Relaxed point defects in Bi2Se3O10 (C2/c)

Each is one defect in a periodic cell, named by the atoms that it adds and removes. Nearby atoms may have rearranged, and its site needn't be the most stable one. Unless it was free, the lattice is the bulk crystal's, which may come from another functional.

Ru in place of one Se atom (Bi12O60RuSe17, charge +2), loosely relaxed in r2SCAN:
90
Lattice="-4.8414 3.7842 -7.4441 3.1556 -7.5684 -7.4482 -7.9969 -11.3526 0.0041" pbc="T T T"
O -4.441 -8.546 -13.115
Se -2.377 -4.437 -13.103
O -9.047 -14.856 -12.701
O -9.626 -11.873 -12.654
Bi -5.606 -10.233 -12.317
O -6.257 -13.427 -12.132
O -5.896 -5.773 -12.045
O -2.634 -5.36 -11.747
O -6.417 -8.265 -11.353
O -7.998 -10.328 -11.09
Ru -9.465 -11.458 -11.041
Se -5.297 -6.942 -10.973
O 0.007 -6.799 -11.001
Se -5.628 -14.482 -10.945
O -3.726 -2.01 -10.701
O -3.833 -9.731 -10.63
Bi -0.863 -4.924 -10.057
O -8.9 -12.7 -9.994
Bi -8.409 -8.339 -10.04
O -5.285 -11.696 -9.688
O -5.305 -3.838 -9.735
O -6.603 -14.186 -9.568
O -6.076 -6.619 -9.467
Se -4.016 -10.693 -9.295
O -9.808 -10.302 -9.305
Se -3.996 -2.894 -9.323
O -2.078 -6.597 -9.212
O -10.681 -7.647 -9.059
O -2.649 -11.548 -8.914
O -2.683 -3.803 -8.877
Bi 0.734 -8.721 -8.576
Bi -7.155 -4.88 -8.58
Bi -7.182 -12.424 -8.316
O -7.287 -9.306 -8.293
O 0.334 -5.448 -8.225
O -7.517 -1.714 -8.244
O -4.278 -1.963 -7.985
O -4.287 -17.314 -7.927
O -4.295 -9.832 -7.903
Se -10.623 -10.723 -7.798
Se -2.702 -14.676 -7.714
Se -2.758 -7.067 -7.717
O -7.996 -6.868 -7.627
O -0.065 -10.562 -7.5
O -8.07 -14.249 -7.408
O -1.62 -8.381 -7.353
O -9.56 -12.015 -7.315
O -9.718 -4.673 -7.183
Se -6.925 -0.522 -7.178
Se -6.812 -8.131 -7.144
Se 0.948 -4.307 -7.123
O -5.287 -13.119 -6.964
O -5.335 -5.457 -7.038
O -5.268 2.222 -7.013
O -10.038 -9.515 -6.757
O -2.145 -13.504 -6.606
Bi -10.268 -6.777 -6.598
O -2.21 -5.924 -6.585
Bi -2.364 -10.243 -6.387
Bi -2.454 -2.593 -6.335
O 1.124 -7.326 -6.044
O -6.982 -3.776 -6.008
O -6.919 -11.514 -5.772
O -7.582 -8.578 -5.706
O 0.166 -4.682 -5.657
Se -5.605 -4.631 -5.62
Se -5.565 -12.421 -5.482
O -3.684 -8.672 -5.484
O -3.567 -0.872 -5.492
O -4.335 -3.656 -5.201
O -4.279 -11.509 -4.98
Bi -0.84 -6.479 -4.854
Bi -8.821 -10.227 -4.785
O -1.231 -2.113 -4.493
O -5.821 -5.61 -4.309
O -5.872 -13.501 -4.239
Se -4.278 -8.224 -3.958
Se -4.282 -0.52 -3.975
O -9.679 -8.354 -3.941
O -1.695 -4.652 -3.774
O -3.115 -6.95 -3.587
Se -0.617 -3.298 -3.44
O -7.042 -9.557 -3.233
O -3.658 -9.42 -2.883
O -3.731 -1.722 -2.904
Bi -3.925 -5.042 -2.632
O -8.513 -11.48 -2.36
Se -7.217 -10.545 -1.911
O -1.31 -2.888 -1.927
O -4.99 -6.799 -1.705

Ru in place of one Se atom (Bi12O60RuSe17, charge +4), loosely relaxed in r2SCAN:
90
Lattice="-4.8414 3.7842 -7.4441 3.1556 -7.5684 -7.4482 -7.9969 -11.3526 0.0041" pbc="T T T"
O -4.224 -8.558 -13.157
Se -2.375 -4.36 -13.078
O -9.005 -14.825 -12.721
O -10.079 -11.95 -12.374
Bi -5.458 -10.186 -12.426
O -5.832 -5.739 -12.128
O -6.251 -13.518 -12.019
O -2.635 -5.253 -11.704
O -6.347 -8.21 -11.513
Se -1.188 -8.016 -11.344
O -8.267 -10.344 -10.964
Se -5.262 -6.901 -11.044
O 0.004 -6.794 -11.013
Se -5.522 -14.553 -10.869
Ru -9.542 -11.492 -10.851
O -3.766 -9.666 -10.689
O -3.829 -2.091 -10.668
O -8.832 -12.862 -10.125
Bi -8.295 -7.843 -10.103
Bi -0.806 -4.86 -10.085
O -10.714 -10.954 -9.772
O -5.321 -11.531 -9.738
O -5.186 -4.102 -9.745
O -6.231 -6.662 -9.592
O -6.37 -14.157 -9.436
Se -4.002 -10.587 -9.334
O -2.019 -6.569 -9.266
Se -4.016 -2.991 -9.291
O -10.537 -7.763 -9.058
O -2.689 -11.509 -8.929
O -2.593 -3.747 -8.865
Bi 0.784 -8.697 -8.532
Bi -7.044 -4.768 -8.529
Bi -7.02 -12.351 -8.358
O -7.512 -9.267 -8.363
O -7.487 -1.732 -8.277
O 0.372 -5.407 -8.239
O -4.278 -9.703 -7.961
O -4.446 -2.185 -7.93
Se -2.718 -7.054 -7.779
O -7.992 -6.81 -7.748
Se -2.66 -14.623 -7.65
O -0.04 -10.576 -7.541
O -8.005 -14.211 -7.433
O -1.567 -8.346 -7.399
O -1.823 -0.891 -7.289
Se -6.854 -0.509 -7.27
Se -7.035 -15.652 -7.105
Se -7.023 -8.203 -7.14
O -5.314 -5.515 -7.066
O -5.291 -12.913 -6.996
O -9.651 -4.572 -7.016
Se -3.169 0.136 -7.004
O -5.346 2.226 -6.961
O -2.07 -13.386 -6.622
O -2.196 -5.901 -6.638
Bi -2.34 -10.226 -6.46
Bi -10.167 -6.72 -6.546
Bi -2.17 -2.983 -6.383
O -10.425 -9.887 -6.317
O -6.894 -3.797 -6.066
O -6.844 -11.129 -6.018
O 1.168 -7.198 -6.049
O -8.103 -8.47 -5.839
O -0.012 -4.612 -5.721
Se -5.538 -4.685 -5.632
Se -5.596 -12.134 -5.529
O -3.577 -8.592 -5.491
O -3.606 -0.927 -5.53
O -4.249 -3.756 -5.201
O -4.244 -11.3 -5.058
Bi -0.853 -6.492 -4.859
Bi -8.813 -10.288 -4.654
O -1.243 -2.121 -4.534
O -6.026 -13.146 -4.333
O -5.827 -5.657 -4.334
Se -4.26 -8.158 -4.01
O -1.714 -4.637 -3.795
O -9.601 -8.451 -3.667
O -3.103 -6.91 -3.576
Se -0.619 -3.293 -3.452
O -6.835 -9.704 -3.31
O -3.671 -9.331 -2.857
O -3.767 -1.68 -2.938
Bi -3.949 -5.023 -2.622
O -8.411 -11.479 -2.289
O -1.323 -2.864 -1.958
Se -7.042 -10.607 -1.93
O -4.999 -6.798 -1.677
O -7.218 -9.707 -0.552

Ru in place of one Se atom (Bi12O60RuSe17, charge -3, atomic moments summing to 0.9 μB), loosely relaxed in r2SCAN:
90
Lattice="-4.8414 3.7842 -7.4441 3.1556 -7.5684 -7.4482 -7.9969 -11.3526 0.0041" pbc="T T T"
O -2.826 -5.826 -14.278
Se -2.385 -4.432 -13.396
O -4.491 -8.654 -13.158
O -7.62 -11.952 -12.942
O -8.83 -14.091 -12.221
Bi -5.971 -10.352 -12.202
O -5.947 -5.798 -12.135
O -5.746 -13.34 -11.955
O -10.265 -11.399 -11.881
O -2.582 -4.939 -11.777
Ru -8.826 -12.222 -11.531
Se -1.142 -7.844 -11.491
O -6.557 -8.229 -11.44
O -0.028 -6.563 -11.166
Se -5.332 -7.001 -11.076
Se -5.292 -14.533 -10.823
O -7.825 -10.515 -10.824
O -3.747 -2.102 -10.814
O -3.931 -9.318 -10.443
Bi -0.802 -4.247 -10.39
Bi -8.597 -8.655 -10.01
O -8.579 -13.146 -9.913
O -5.225 -11.497 -9.785
O -5.313 -3.866 -9.736
O -5.91 -6.604 -9.528
O -6.047 -14.093 -9.375
Se -4.005 -2.916 -9.404
Se -4.04 -10.455 -9.271
O -10.05 -10.217 -9.189
O -2.043 -6.698 -9.169
O -2.618 -11.243 -8.986
O -10.734 -7.577 -8.953
O -2.672 -3.805 -8.947
Bi -7.183 -4.943 -8.592
Bi 0.486 -8.85 -8.463
Bi -7.146 -12.258 -8.411
O 0.317 -5.115 -8.387
O -7.616 -1.933 -8.302
O -7.327 -9.342 -8.143
O -4.262 -1.913 -8.113
O -4.409 -9.831 -7.775
Se -2.818 -7.171 -7.79
O -4.33 -17.245 -7.743
Se -2.727 -14.638 -7.734
O -0.327 -10.827 -7.654
Se -10.711 -10.621 -7.692
O -9.524 -4.569 -7.663
O -7.874 -6.83 -7.554
O -8.006 -14.053 -7.318
O -1.748 -8.578 -7.334
O -9.561 -11.883 -7.245
Se -7.073 -0.674 -7.222
Se -7.076 -15.541 -7.136
Se -6.795 -8.132 -7.077
O -5.208 -5.413 -7.13
O -5.374 -12.909 -6.945
O -2.076 -13.424 -6.699
O -10.154 -9.418 -6.588
O -2.263 -6.093 -6.575
Bi -2.425 -2.452 -6.374
Bi -2.53 -10.38 -6.308
O 1.01 -7.309 -6.289
Bi -10.284 -6.377 -6.261
O -6.984 -3.883 -6.018
O -6.992 -11.257 -5.841
O -0.021 -4.649 -5.759
Se -5.546 -4.629 -5.706
O -7.566 -8.497 -5.598
O -3.605 -0.77 -5.564
Se -5.969 -12.561 -5.387
O -3.796 -8.745 -5.393
O -4.345 -3.571 -5.281
Bi -0.755 -6.552 -4.992
Bi -8.88 -10.144 -4.817
O -4.595 -11.805 -4.686
O -1.235 -2.143 -4.502
O -5.645 -5.681 -4.429
O -9.638 -8.175 -3.906
Se -4.354 -8.339 -3.843
O -1.73 -4.74 -3.823
O -3.214 -7.07 -3.406
Se -0.72 -3.377 -3.429
O -7.238 -9.559 -3.035
O -3.79 -1.531 -3.027
O -3.667 -9.55 -2.854
Bi -3.972 -5.066 -2.625
O -1.546 -2.992 -1.994
O -0.58 -0.215 -1.991
O -5.504 -6.47 -1.835
Se -7.307 -10.546 -1.7

Ru in place of one Se atom (Bi12O60RuSe17, charge -1, atomic moments summing to 0.9 μB), loosely relaxed in r2SCAN:
90
Lattice="-4.8414 3.7842 -7.4441 3.1556 -7.5684 -7.4482 -7.9969 -11.3526 0.0041" pbc="T T T"
Se -2.325 -4.404 -13.252
O -4.437 -8.632 -13.161
O -7.681 -11.881 -12.964
Bi -5.823 -10.265 -12.301
O -8.788 -13.847 -12.079
O -5.925 -5.78 -12.113
O -5.783 -13.371 -11.992
O -10.325 -11.423 -11.963
O -2.582 -5.162 -11.748
Ru -8.857 -12.077 -11.513
O -6.534 -8.241 -11.467
Se -1.178 -7.996 -11.439
Se -5.326 -7.006 -11.075
O -0.045 -6.695 -11.05
O -7.843 -10.555 -10.885
Se -5.46 -14.545 -10.797
O -3.745 -2.164 -10.823
O -3.957 -9.542 -10.597
Bi -0.882 -4.803 -10.128
Bi -8.623 -8.589 -9.963
O -8.899 -12.719 -9.866
O -5.342 -3.864 -9.739
O -5.214 -11.641 -9.645
O -6.457 -14.109 -9.488
O -5.923 -6.635 -9.525
Se -4.022 -2.933 -9.386
Se -4.025 -10.541 -9.29
O -10.086 -10.138 -9.191
O -2.033 -6.578 -9.21
O -2.577 -11.274 -8.963
O -10.608 -7.463 -8.967
O -2.727 -3.835 -8.869
Bi -7.182 -4.981 -8.627
Bi 0.687 -8.781 -8.477
Bi -7.146 -12.253 -8.291
O 0.347 -5.339 -8.273
O -7.598 -1.812 -8.309
O -7.341 -9.409 -8.154
O -4.28 -1.893 -8.126
O -4.341 -9.741 -7.871
O -4.366 -17.295 -7.792
Se -2.697 -14.602 -7.763
Se -2.776 -7.065 -7.758
Se -10.733 -10.609 -7.698
O -7.937 -6.904 -7.632
O -9.528 -4.573 -7.634
O -0.209 -10.666 -7.549
O -8.095 -14.162 -7.39
O -1.682 -8.431 -7.367
O -9.577 -11.864 -7.223
Se -7.016 -0.603 -7.232
Se -7.072 -15.572 -7.139
Se -6.818 -8.167 -7.108
O -5.26 -5.442 -7.119
O -5.455 -13.022 -6.888
O -5.642 1.907 -6.945
O -2.017 -13.39 -6.749
O -10.196 -9.412 -6.583
O -2.225 -5.97 -6.592
Bi -2.426 -10.276 -6.385
Bi -2.454 -2.467 -6.39
Bi -10.292 -6.321 -6.287
O 1.006 -7.433 -6.174
O -7.014 -3.876 -6.026
O -7.007 -11.303 -5.891
O 0.116 -4.688 -5.705
Se -5.578 -4.633 -5.705
O -7.568 -8.521 -5.622
O -3.625 -0.806 -5.513
O -3.748 -8.694 -5.45
Se -6.026 -12.601 -5.327
O -4.367 -3.578 -5.301
Bi -8.878 -10.149 -4.855
Bi -0.742 -6.559 -4.931
O -4.649 -11.867 -4.647
O -1.228 -2.149 -4.521
O -5.677 -5.662 -4.412
Se -4.323 -8.318 -3.896
O -9.696 -8.239 -3.93
O -1.694 -4.724 -3.816
O -3.185 -7.053 -3.44
Se -0.683 -3.356 -3.44
O -7.187 -9.529 -3.087
O -3.79 -1.637 -2.956
O -3.642 -9.55 -2.915
Bi -3.958 -5.043 -2.685
O -8.422 -11.63 -2.132
O -1.492 -2.975 -1.986
O -5.43 -6.501 -1.867
Se -7.234 -10.532 -1.77

Ru in place of one Se atom (Bi12O60RuSe17, charge +1, atomic moments summing to 0.9 μB), loosely relaxed in r2SCAN:
90
Lattice="-4.8414 3.7842 -7.4441 3.1556 -7.5684 -7.4482 -7.9969 -11.3526 0.0041" pbc="T T T"
O -4.278 -8.529 -13.129
Se -2.487 -4.491 -13.025
O -8.387 -12.248 -12.839
O -9.111 -14.979 -12.671
Bi -5.578 -10.096 -12.317
O -5.993 -5.649 -12.048
O -6.036 -13.344 -11.931
O -2.78 -5.328 -11.624
O -6.441 -8.123 -11.478
Ru -9.039 -11.597 -11.31
O -7.876 -10.214 -11.234
O -0.074 -6.725 -11.094
Se -5.392 -6.804 -10.958
Se -5.456 -14.557 -10.853
O -3.815 -2.138 -10.686
O -3.936 -9.449 -10.524
O -8.681 -12.881 -10.218
Bi -8.481 -8.256 -10.008
Bi -0.869 -4.924 -10.033
O -5.314 -11.503 -9.673
O -5.329 -3.994 -9.707
O -6.304 -6.594 -9.508
O -6.227 -14.201 -9.384
O -9.539 -10.405 -9.4
O -10.835 -7.982 -9.346
Se -4.055 -3.005 -9.301
Se -4.076 -10.488 -9.243
O -1.984 -6.652 -9.171
O -2.676 -11.302 -8.913
O -2.712 -3.866 -8.838
Bi 0.645 -8.739 -8.544
Bi -7.28 -4.786 -8.534
Bi -7.085 -12.407 -8.275
O -7.306 -9.16 -8.26
O -7.553 -1.781 -8.257
O 0.384 -5.451 -8.219
Se -10.513 -10.756 -7.999
O -4.363 -2.074 -7.97
O -4.388 -9.719 -7.803
Se -2.786 -7.086 -7.72
Se -2.734 -14.534 -7.607
O -0.131 -10.647 -7.57
O -8.085 -6.741 -7.592
O -9.57 -12.121 -7.455
O -8.037 -14.282 -7.426
O -1.729 -8.432 -7.306
Se -6.921 -0.53 -7.253
O -9.569 -4.456 -7.21
Se -6.893 -7.988 -7.107
O -5.331 -5.39 -7.077
Se 0.936 -4.337 -7.062
O -9.996 -9.583 -6.886
O -5.456 2.101 -6.9
O -5.443 -12.999 -6.83
O -2.093 -13.299 -6.613
O -2.272 -5.962 -6.557
Bi -2.428 -2.601 -6.373
Bi -2.578 -10.266 -6.276
Bi -10.309 -6.415 -6.314
O -6.979 -11.171 -6.053
O 1.073 -7.301 -6.001
O -6.978 -3.771 -5.969
O -7.706 -8.42 -5.678
O 0.022 -4.709 -5.665
Se -5.577 -4.602 -5.638
O -3.48 -0.846 -5.528
O -3.797 -8.63 -5.373
Se -5.88 -12.289 -5.322
O -4.333 -3.604 -5.2
O -4.452 -11.456 -4.9
Bi -8.87 -10.156 -4.923
Bi -0.895 -6.525 -4.818
O -1.146 -2.145 -4.535
O -5.73 -14.919 -4.377
O -5.758 -5.613 -4.342
Se -4.28 -0.503 -4.052
O -9.694 -8.283 -3.888
Se -4.432 -8.18 -3.863
O -1.756 -4.662 -3.734
O -7.027 -9.696 -3.35
O -3.222 -6.964 -3.425
Se -0.641 -3.335 -3.426
O -3.707 -1.674 -2.955
O -3.892 -9.381 -2.753
Bi -3.993 -4.984 -2.59
O -0.671 -0.019 -2.26
Se -7.208 -10.639 -1.993
O -1.322 -2.843 -1.938
O -5.312 -6.587 -1.711
O -7.191 -9.743 -0.601

Ru in place of one Se atom (Bi12O60RuSe17, charge +3, atomic moments summing to 0.9 μB), loosely relaxed in r2SCAN:
90
Lattice="-4.8414 3.7842 -7.4441 3.1556 -7.5684 -7.4482 -7.9969 -11.3526 0.0041" pbc="T T T"
O -4.279 -8.575 -13.164
Se -2.376 -4.389 -13.069
O -8.994 -14.879 -12.716
O -9.887 -11.911 -12.439
Bi -5.516 -10.213 -12.414
O -5.858 -5.739 -12.122
O -6.224 -13.517 -12.024
O -2.648 -5.27 -11.69
O -6.366 -8.217 -11.504
Se -1.181 -8.009 -11.366
Se -5.286 -6.901 -11.038
O -0.005 -6.776 -11.025
Se -5.517 -14.559 -10.866
Ru -9.572 -11.354 -10.871
O -8.172 -10.227 -10.922
O -3.798 -9.661 -10.685
O -3.821 -2.08 -10.681
Bi -8.326 -8.003 -10.175
O -8.734 -12.724 -10.117
Bi -0.795 -4.847 -10.075
O -5.343 -11.55 -9.773
O -5.19 -4.074 -9.757
O -10.645 -10.86 -9.643
O -6.203 -6.673 -9.565
O -6.374 -14.168 -9.437
Se -4.035 -10.604 -9.344
O -2.007 -6.567 -9.257
Se -4.011 -2.974 -9.301
O -2.712 -11.519 -8.952
O -10.556 -7.757 -9.038
O -2.604 -3.751 -8.862
Bi -7.055 -4.816 -8.572
Bi -7.14 -12.353 -8.46
Bi 0.773 -8.711 -8.532
O -7.535 -9.239 -8.341
O -7.493 -1.737 -8.292
O 0.398 -5.41 -8.239
O -4.311 -9.733 -7.962
O -4.43 -2.154 -7.943
Se -2.717 -7.054 -7.776
Se -2.686 -14.612 -7.652
O -7.971 -6.768 -7.653
O -8.035 -14.226 -7.463
O -0.055 -10.587 -7.547
O -1.584 -8.36 -7.406
O -1.789 -0.905 -7.259
Se -6.875 -0.527 -7.263
Se -7.028 -15.635 -7.111
Se -7.015 -8.177 -7.124
O -5.3 -5.496 -7.074
Se -3.131 0.142 -7.051
O -5.305 -12.961 -7.007
O -9.678 -4.551 -6.997
O -5.361 2.191 -6.95
O -2.088 -13.371 -6.638
O -2.184 -5.907 -6.634
Bi -10.163 -6.701 -6.538
Bi -2.378 -10.234 -6.449
O -10.387 -9.884 -6.36
Bi -2.162 -2.985 -6.359
O 1.173 -7.215 -6.041
O -6.923 -3.807 -6.046
O -6.854 -11.163 -5.944
O -8.075 -8.475 -5.808
O -0.006 -4.598 -5.721
Se -5.598 -12.191 -5.563
Se -5.554 -4.679 -5.64
O -3.601 -8.591 -5.512
O -3.606 -0.922 -5.535
O -4.272 -3.742 -5.198
O -4.245 -11.344 -5.069
Bi -0.837 -6.48 -4.843
Bi -8.791 -10.298 -4.662
O -1.212 -2.122 -4.526
O -5.973 -13.191 -4.314
O -5.818 -5.67 -4.346
Se -4.256 -8.179 -4.006
O -1.707 -4.629 -3.796
O -9.601 -8.452 -3.676
O -3.107 -6.911 -3.584
Se -0.593 -3.296 -3.44
O -6.852 -9.69 -3.283
O -3.645 -9.356 -2.898
O -3.757 -1.668 -2.948
Bi -3.961 -5.036 -2.635
O -8.43 -11.471 -2.27
O -1.315 -2.867 -1.953
Se -7.059 -10.602 -1.91
O -5.014 -6.804 -1.68
O -7.235 -9.7 -0.534

Ru in place of one Se atom (Bi12O60RuSe17, charge -5, atomic moments summing to 0.9 μB), loosely relaxed in r2SCAN:
90
Lattice="-4.8414 3.7842 -7.4441 3.1556 -7.5684 -7.4482 -7.9969 -11.3526 0.0041" pbc="T T T"
O -2.255 -5.02 -14.398
Se -2.547 -3.866 -13.142
O -4.673 -8.721 -13.048
O -8.009 -12.176 -12.715
O -8.653 -15.173 -12.57
Bi -6.419 -10.442 -12.239
O -6.296 -5.844 -11.98
O -5.817 -13.451 -11.861
O -10.644 -11.831 -11.798
O -8.72 -9.917 -11.846
O -2.772 -4.708 -11.641
O -0.125 -6.525 -11.409
O -6.603 -8.312 -11.178
Ru -9.08 -11.772 -11.106
Se -5.464 -6.969 -11.018
Se -5.208 -14.625 -10.779
O -4.684 -11.229 -10.355
Bi -0.867 -4.559 -10.396
O -8.53 -13.367 -10.16
O -7.439 -10.909 -10.117
O -3.688 -8.746 -9.974
Bi -8.517 -8.87 -9.907
O -5.362 -3.668 -9.9
Se -3.979 -2.753 -9.475
O -9.996 -10.672 -9.411
O -5.908 -6.488 -9.441
O -5.767 -14.091 -9.263
Se -3.854 -10.242 -9.35
O -1.946 -6.553 -9.329
O -10.933 -8.081 -9.07
O -2.387 -10.916 -8.941
O -2.78 -3.842 -8.924
Bi -7.127 -4.773 -8.638
Bi -7.281 -12.656 -8.435
Bi 0.649 -8.715 -8.295
O 0.565 -5.731 -8.205
O -7.724 -1.784 -8.233
O -7.147 -9.142 -8.088
Se -2.907 -6.953 -8.025
O -4.347 -2.119 -7.931
O -4.567 -10.135 -7.828
Se -2.625 0.337 -7.817
Se -2.937 -14.506 -7.724
O -1.63 -1.078 -7.587
O -7.843 -6.647 -7.458
O -0.164 -3.274 -7.485
O -0.145 -10.634 -7.363
O -9.649 -4.288 -7.449
O -1.985 -8.298 -7.303
O -5.227 -5.149 -7.167
Se -6.802 -7.944 -6.965
Se 0.899 -4.611 -7.016
Se -7.132 -0.656 -7.033
O -9.769 -9.873 -6.906
O -5.466 -13.096 -6.783
O -2.427 -5.837 -6.784
O -2.376 -13.202 -6.745
Bi -2.526 -2.856 -6.483
Bi -2.887 -10.412 -6.274
Bi -10.321 -6.362 -6.155
O 0.433 -7.954 -6.115
O -7.165 -3.899 -5.986
O -7.178 -11.411 -5.903
Se -5.688 -4.543 -5.686
O -7.708 -8.433 -5.581
O 0.001 -5.149 -5.636
O -3.257 -0.873 -5.612
Se -5.847 -12.389 -5.311
O -3.803 -8.559 -5.311
Bi -1.265 -6.95 -5.224
O -4.646 -11.166 -5.05
O -4.58 -3.425 -5.146
Bi -8.814 -10.239 -4.803
O -1.102 -2.396 -4.59
O -5.668 -5.733 -4.536
Se -4.198 -0.41 -4.217
O -1.989 -4.772 -3.795
Se -4.487 -8.349 -3.741
O -9.512 -8.328 -3.615
Se -0.802 -3.562 -3.397
O -6.968 -9.809 -3.176
O -3.384 -7.084 -3.221
O -3.643 -1.453 -3.049
O -3.809 -9.539 -2.731
Bi -4.055 -4.998 -2.592
O -0.723 -0.105 -2.267
O -1.481 -2.977 -1.936
Se -7.274 -10.751 -1.836
O -5.706 -6.365 -1.836
O -7.368 -9.818 -0.47
